Relaxed point defects in IBrCs2 (Pmma)

Each is one defect in a periodic cell, named by the atoms that it adds and removes. Nearby atoms may have rearranged, and its site needn't be the most stable one. Unless it was free, the lattice is the bulk crystal's, which may come from another functional.

Ba in place of one Cs atom (BaBr12Cs23I12, charge +1), loosely relaxed in r2SCAN+rVV10:
48
Lattice="12.5308 0 0 0 -13.2254 0 6.2654 0 -12.3982" pbc="T T T"
I 14.106 -13.142 -10.968
I 14.105 -8.895 -10.968
I 7.827 -0.009 -10.85
I 7.827 -8.807 -10.849
I 7.834 -4.41 -10.823
I 14.103 -4.408 -10.808
Cs 10.982 -6.616 -10.711
Cs 17.225 -6.62 -10.715
Cs 10.98 -2.197 -10.714
Cs 17.22 -2.197 -10.71
Cs 10.911 -11.02 -10.639
Cs 17.291 -11.022 -10.64
Cs 14.101 -11.021 -7.687
Br 4.713 -8.802 -7.711
Br 10.96 -8.802 -7.706
Br 4.701 -4.409 -7.708
Br 10.966 -4.408 -7.704
Br 4.706 -0.014 -7.711
Br 10.955 -0.015 -7.706
Cs 7.834 -11.022 -7.589
Cs 7.835 -6.617 -7.621
Cs 14.107 -6.622 -7.648
Cs 7.831 -2.2 -7.618
Cs 14.092 -2.196 -7.648
Cs 4.589 -11.021 -4.843
Cs 11.079 -11.022 -4.849
Cs 4.695 -6.61 -4.765
Cs 10.983 -6.611 -4.771
Cs 4.685 -2.206 -4.767
Cs 10.973 -2.206 -4.768
Br 14.102 -8.814 -4.682
Br 7.835 -4.409 -4.714
Br 14.099 -4.409 -4.694
Br 14.097 -0.003 -4.681
Br 7.833 -13.043 -4.477
Br 7.835 -9.003 -4.475
Ba 7.832 -11.02 -1.762
Cs 1.573 -11.021 -1.69
Cs 1.573 -6.656 -1.69
Cs 7.833 -6.499 -1.697
Cs 7.833 -2.316 -1.696
Cs 1.568 -2.158 -1.689
I 4.826 -13.136 -1.589
I 10.841 -13.141 -1.596
I 4.831 -8.902 -1.59
I 10.845 -8.898 -1.598
I 4.67 -4.408 -1.577
I 11.016 -4.407 -1.582

Ba in place of one Cs atom (BaBr12Cs23I12, charge -1, atomic moments summing to 0.5 μB), loosely relaxed in r2SCAN+rVV10:
48
Lattice="12.5308 0 0 0 -13.2254 0 6.2654 0 -12.3982" pbc="T T T"
I 14.089 -13.19 -10.874
I 14.096 -8.851 -10.877
I 7.834 -8.81 -10.821
I 7.827 -4.41 -10.794
I 14.099 -4.409 -10.808
I 7.827 -0.009 -10.815
Cs 10.953 -11.023 -10.725
Cs 17.204 -11.018 -10.747
Cs 17.204 -6.655 -10.745
Cs 10.978 -6.636 -10.734
Cs 10.977 -2.178 -10.736
Cs 17.204 -2.167 -10.742
Cs 14.088 -11.017 -7.661
Br 4.698 -8.79 -7.707
Br 10.965 -8.795 -7.71
Cs 14.101 -6.641 -7.666
Br 4.696 -4.408 -7.701
Br 10.965 -4.407 -7.7
Cs 14.092 -2.165 -7.67
Br 4.708 -0.025 -7.703
Br 10.952 -0.021 -7.706
Cs 7.835 -11.02 -7.607
Cs 7.836 -6.655 -7.597
Cs 7.833 -2.161 -7.596
Cs 4.728 -11.02 -4.753
Cs 10.98 -11.02 -4.78
Cs 10.965 -6.642 -4.754
Br 14.112 -8.803 -4.714
Cs 4.727 -6.649 -4.742
Br 7.83 -4.404 -4.719
Br 14.112 -4.405 -4.71
Cs 4.717 -2.166 -4.743
Cs 10.957 -2.176 -4.749
Br 14.105 -0.012 -4.713
Br 7.86 -13.131 -4.587
Br 7.856 -8.901 -4.601
Cs 1.569 -11.022 -1.702
Ba 7.829 -11.028 -1.706
Cs 1.571 -6.69 -1.688
Cs 7.833 -6.603 -1.694
Cs 7.836 -2.219 -1.685
Cs 1.567 -2.13 -1.682
I 4.761 -13.188 -1.587
I 10.921 -13.191 -1.593
I 4.761 -8.857 -1.586
I 10.916 -8.858 -1.596
I 4.669 -4.406 -1.582
I 11.011 -4.411 -1.59

Ba in place of one Cs atom (BaBr12Cs23I12, atomic moments summing to 0.3 μB), loosely relaxed in r2SCAN+rVV10:
48
Lattice="12.5308 0 0 0 -13.2254 0 6.2654 0 -12.3982" pbc="T T T"
I 14.106 -13.174 -10.928
I 14.109 -8.857 -10.907
I 7.84 -8.814 -10.833
I 7.839 -4.411 -10.813
I 14.104 -4.409 -10.807
I 7.838 -0.009 -10.841
Cs 10.943 -11.025 -10.712
Cs 17.263 -11.02 -10.677
Cs 10.991 -6.633 -10.728
Cs 17.22 -6.622 -10.736
Cs 10.984 -2.186 -10.737
Cs 17.214 -2.191 -10.742
Cs 14.068 -11.025 -7.678
Br 4.714 -8.805 -7.715
Br 10.963 -8.8 -7.718
Cs 14.107 -6.627 -7.658
Br 4.703 -4.412 -7.71
Br 10.969 -4.413 -7.707
Cs 14.095 -2.188 -7.663
Br 4.694 -0.017 -7.728
Br 10.962 -0.016 -7.723
Cs 7.85 -11.034 -7.604
Cs 7.844 -6.649 -7.599
Cs 7.834 -2.193 -7.606
Cs 4.635 -11.034 -4.836
Cs 10.998 -11.028 -4.791
Cs 4.716 -6.626 -4.754
Cs 10.976 -6.625 -4.753
Cs 4.714 -2.197 -4.761
Cs 10.954 -2.183 -4.76
Br 14.118 -8.812 -4.707
Br 7.843 -4.421 -4.726
Br 14.105 -4.407 -4.71
Br 14.104 -0.005 -4.711
Br 7.83 -13.119 -4.593
Br 7.834 -8.993 -4.538
Ba 7.794 -10.967 -1.751
Cs 1.57 -11.021 -1.706
Cs 1.583 -6.672 -1.689
Cs 7.84 -6.581 -1.698
Cs 7.836 -2.224 -1.705
Cs 1.568 -2.145 -1.698
I 4.78 -13.171 -1.603
I 10.879 -13.153 -1.598
I 4.827 -8.912 -1.593
I 10.899 -8.865 -1.585
I 4.674 -4.406 -1.582
I 11.017 -4.403 -1.593
